Computed properties of Sr2CuAuO4 (C2/m)

This crystal was modelled from Sr2AgAuO4 (C2/m; itself a constructed crystal) by replacing Ag by Cu.

HSE06: hybrid DFT (VASP), gave the structure
r2SCAN: meta-GGA DFT (VASP), relaxed for itself
SevenNet-l3i5: machine-learned potential, relaxed for itself
MS2: meta-GGA DFT (GPAW), at the HSE06 geometry

Computing times, on virtual CPUs of a shared Intel Xeon server
Method | k-points | One run
HSE06 (VASP) | 3×3×5 | not given
r2SCAN (VASP) | 4×4×7 | not given
MS2 (GPAW) | 4×4×7 | 2.8 min on 6 CPUs
MS-PBEl (VASP) | 4×4×7 | not given
M06-HF (VASP) | 3×3×4 | not given
SevenNet-l3i5 | n/a | under 1 s on 1 CPU
One run is the wall time to compute the 8-atom cell from scratch, at fixed geometry with those k-points, plus any analysis of its bands, orbitals and charges, which differs between methods. Semilocal runs correct the energies, forces and stresses of HSE06 (VASP) for a coarse k-mesh, and a single run's time leaves them out.

The HSE06 k-mesh is coarse, which can put its gap about 0.05 eV off.

The crystal is monoclinic, C2/m (No. 12), with a = 7.068 Å, b = 9.528 Å, c = 3.604 Å, β = 90.3°. Its sites are O 4g (0, 0.289, 0), 4i (0.764, 0, 0.224); Sr 4f (1/4, 1/4, 1/2); Cu 2a (0, 0, 0); Au 2b (0, 1/2, 0). Sr has 6 O at 2.54 to 2.58 Å; Au has 4 O at 2.01 to 2.03 Å.

At 0 K, PBEsol in the program VASP finds no imaginary vibration at the zone centre.

Band gap (eV): HSE06 gives 2.58, r2SCAN gives 1.31, MS2 gives 1.54
Formation energy (eV/atom): HSE06 gives −1.615, r2SCAN gives −1.787, SevenNet-l3i5 gives −1.578
Volume per atom (Å³): HSE06 gives 15.17, r2SCAN gives 15.09, SevenNet-l3i5 gives 15.74
Bulk modulus (GPa): SevenNet-l3i5 gives 79
Harmonic-mean electron mass (m_e): r2SCAN gives 1.585
Harmonic-mean hole mass (m_e): HSE06 gives 1.15
Shear modulus (GPa): SevenNet-l3i5 gives 31
Debye temperature from elasticity (K): SevenNet-l3i5 gives 289
Highest TO phonon at Γ (cm⁻¹): SevenNet-l3i5 gives 559

In HSE06 the gap is indirect. M06-HF typically makes a semiconductor's gap 4.5 eV too wide. The hybrid M06-HF in the program VASP disagrees on the band gap, giving 9.01 eV.